Relaxed surfaces of VRh3 (Pm-3m)

Miller indices refer to the conventional cell with roughly a = 3.8 Å. A slab's termination, or an adsorbate's site, needn't be the most stable one. Unless it was free, the lattice is the bulk crystal's, which may come from another functional.

A (111) slab (21 Rh and 7 V atoms), relaxed in r2SCAN:
28
Lattice="5.3371 0 0 2.6685 4.622 0 0 0 27.6331" pbc="T T F"
Rh 4.025 2.324 7.315
Rh 6.649 2.324 7.315
Rh 5.337 4.596 7.315
V 0 0 7.467
V 5.337 3.081 9.305
Rh 1.335 0.77 9.471
Rh 4.003 0.77 9.471
Rh 2.669 3.081 9.471
Rh 5.337 1.543 11.638
Rh 4.005 3.851 11.638
Rh 6.669 3.851 11.638
V 2.669 1.541 11.677
V 0 0 13.817
Rh 2.669 0 13.817
Rh 1.334 2.311 13.817
Rh 4.003 2.311 13.817
Rh 1.336 0.771 15.995
Rh 4.001 0.771 15.995
Rh 2.669 3.079 15.995
V 5.337 3.081 15.956
Rh 5.337 1.541 18.162
Rh 4.003 3.852 18.162
Rh 6.671 3.852 18.162
V 2.669 1.541 18.328
V 0 0 20.167
Rh 2.669 0.026 20.318
Rh 1.356 2.298 20.318
Rh 3.981 2.298 20.318

A (221) slab (54 Rh and 18 V atoms), relaxed in r2SCAN:
72
Lattice="5.3371 0 0 0 16.0112 0 0 0 25.8816" pbc="T T F"
Rh 1.38 1.334 7.425
Rh 3.957 1.334 7.425
Rh 2.669 7.023 7.969
Rh 0 15.126 7.984
V 2.669 15.27 8.112
V 0 7.002 8.153
Rh 1.36 4.843 8.559
Rh 3.977 4.843 8.559
Rh 1.31 12.944 8.57
Rh 4.027 12.944 8.57
V 2.669 2.622 9.164
Rh 2.669 10.664 9.216
Rh 0 2.664 9.273
V 0 10.737 9.292
Rh 1.328 8.471 9.676
Rh 4.009 8.471 9.676
Rh 1.327 0.445 9.86
Rh 4.01 0.445 9.86
V 2.669 6.166 10.261
V 0 14.183 10.312
Rh 0 6.221 10.385
Rh 2.669 14.245 10.455
Rh 1.328 12.009 11.04
Rh 4.009 12.009 11.04
Rh 1.332 3.997 11.105
Rh 4.005 3.997 11.105
Rh 0 9.775 11.621
V 2.669 9.795 11.645
V 0 1.832 11.745
Rh 2.669 1.777 11.719
Rh 1.326 7.552 12.286
Rh 4.011 7.552 12.286
Rh 1.337 15.575 12.357
Rh 4 15.575 12.357
V 0 5.337 12.941
Rh 2.669 5.337 12.941
Rh 0 13.343 12.941
V 2.669 13.343 12.941
Rh 1.337 11.11 13.524
Rh 4 11.11 13.524
Rh 1.326 3.122 13.595
Rh 4.011 3.122 13.595
V 0 8.842 14.137
V 2.669 0.879 14.237
Rh 2.669 8.897 14.162
Rh 0 0.899 14.261
Rh 1.332 6.677 14.777
Rh 4.005 6.677 14.777
Rh 1.328 14.676 14.842
Rh 4.009 14.676 14.842
Rh 2.669 12.44 15.427
Rh 0 4.453 15.497
V 2.669 4.508 15.621
V 0 12.502 15.569
Rh 1.327 10.229 16.021
Rh 4.01 10.229 16.021
Rh 1.328 2.203 16.206
Rh 4.009 2.203 16.206
Rh 0 8.01 16.609
V 0 15.948 16.59
Rh 2.669 0.01 16.665
V 2.669 8.052 16.717
Rh 1.36 5.831 17.322
Rh 3.977 5.831 17.322
Rh 1.31 13.741 17.312
Rh 4.027 13.741 17.312
V 0 3.672 17.728
V 2.669 11.415 17.77
Rh 2.669 3.651 17.912
Rh 0 11.559 17.897
Rh 1.38 9.34 18.457
Rh 3.957 9.34 18.457

A (110) slab (36 Rh and 12 V atoms), relaxed in r2SCAN:
48
Lattice="5.3371 0 0 0 7.5477 0 0 0 30.5712" pbc="T T F"
Rh 1.283 5.661 7.415
Rh 4.054 5.661 7.415
Rh 2.669 0.014 8.696
Rh 2.669 3.76 8.696
V 0 3.92 8.739
V 0 7.402 8.739
Rh 1.326 1.887 9.887
Rh 4.011 1.887 9.887
Rh 1.336 5.661 9.971
Rh 4.001 5.661 9.971
Rh 0 0.012 11.28
V 2.669 0.074 11.269
V 2.669 3.699 11.269
Rh 0 3.762 11.28
Rh 1.333 1.887 12.613
Rh 4.004 1.887 12.613
Rh 1.339 5.661 12.626
Rh 3.998 5.661 12.626
V 0 3.817 13.963
Rh 2.669 3.779 13.957
V 0 7.504 13.963
Rh 2.669 7.542 13.957
Rh 1.334 1.887 15.273
Rh 4.003 1.887 15.273
Rh 1.334 5.661 15.298
Rh 4.003 5.661 15.298
Rh 0 0.005 16.614
V 2.669 0.043 16.608
V 2.669 3.73 16.608
Rh 0 3.768 16.614
Rh 1.33 1.887 17.945
Rh 4.007 1.887 17.945
Rh 1.335 5.661 17.958
Rh 4.002 5.661 17.958
V 0 3.848 19.302
Rh 2.669 3.786 19.291
V 0 7.473 19.302
Rh 2.669 7.536 19.291
Rh 1.332 1.887 20.6
Rh 4.005 1.887 20.6
Rh 1.343 5.661 20.684
Rh 3.994 5.661 20.684
V 2.669 0.146 21.833
V 2.669 3.628 21.833
Rh 0 3.788 21.875
Rh 0 7.533 21.875
Rh 1.386 1.887 23.156
Rh 3.951 1.887 23.156

A (211) slab (42 Rh and 14 V atoms), relaxed in r2SCAN:
56
Lattice="5.3371 0 0 0 13.0731 0 0 0 25.3447" pbc="T T F"
Rh 2.669 12.61 7.443
V 0 0.087 7.601
Rh 1.333 2.133 8.071
Rh 4.004 2.133 8.071
Rh 1.335 8.852 8.17
Rh 4.002 8.852 8.17
Rh 0 11.01 8.702
Rh 0 4.279 8.82
V 2.669 10.816 8.895
V 2.669 4.352 8.993
Rh 1.357 6.517 9.575
Rh 3.98 6.517 9.575
Rh 1.332 0.05 9.669
Rh 4.005 0.05 9.669
V 0 2.198 10.235
V 0 8.706 10.301
Rh 2.669 2.205 10.383
Rh 2.669 8.675 10.387
Rh 1.323 4.365 11.121
Rh 4.015 4.365 11.121
Rh 1.337 10.897 11.144
Rh 4.001 10.897 11.144
V 2.669 6.541 11.796
Rh 0 6.552 11.899
Rh 0 13.052 11.959
V 2.669 13.065 11.952
Rh 1.334 2.179 12.672
Rh 4.003 2.179 12.672
Rh 1.334 8.715 12.672
Rh 4.003 8.715 12.672
V 0 4.365 13.393
Rh 2.669 4.378 13.386
Rh 2.669 10.879 13.445
V 0 10.889 13.549
Rh 1.332 6.533 14.201
Rh 4.005 6.533 14.201
Rh 1.346 13.066 14.224
Rh 3.991 13.066 14.224
Rh 0 2.153 14.962
V 2.669 8.724 15.044
Rh 0 8.756 14.958
V 2.669 2.16 15.11
Rh 1.337 4.308 15.676
Rh 4 4.308 15.676
Rh 1.311 10.913 15.77
Rh 4.026 10.913 15.77
V 0 0.006 16.352
V 0 6.614 16.45
Rh 2.669 0.079 16.525
Rh 2.669 6.421 16.643
Rh 1.333 8.579 17.174
Rh 4.004 8.579 17.174
Rh 1.335 2.224 17.274
Rh 4.002 2.224 17.274
V 2.669 4.27 17.744
Rh 0 4.82 17.902
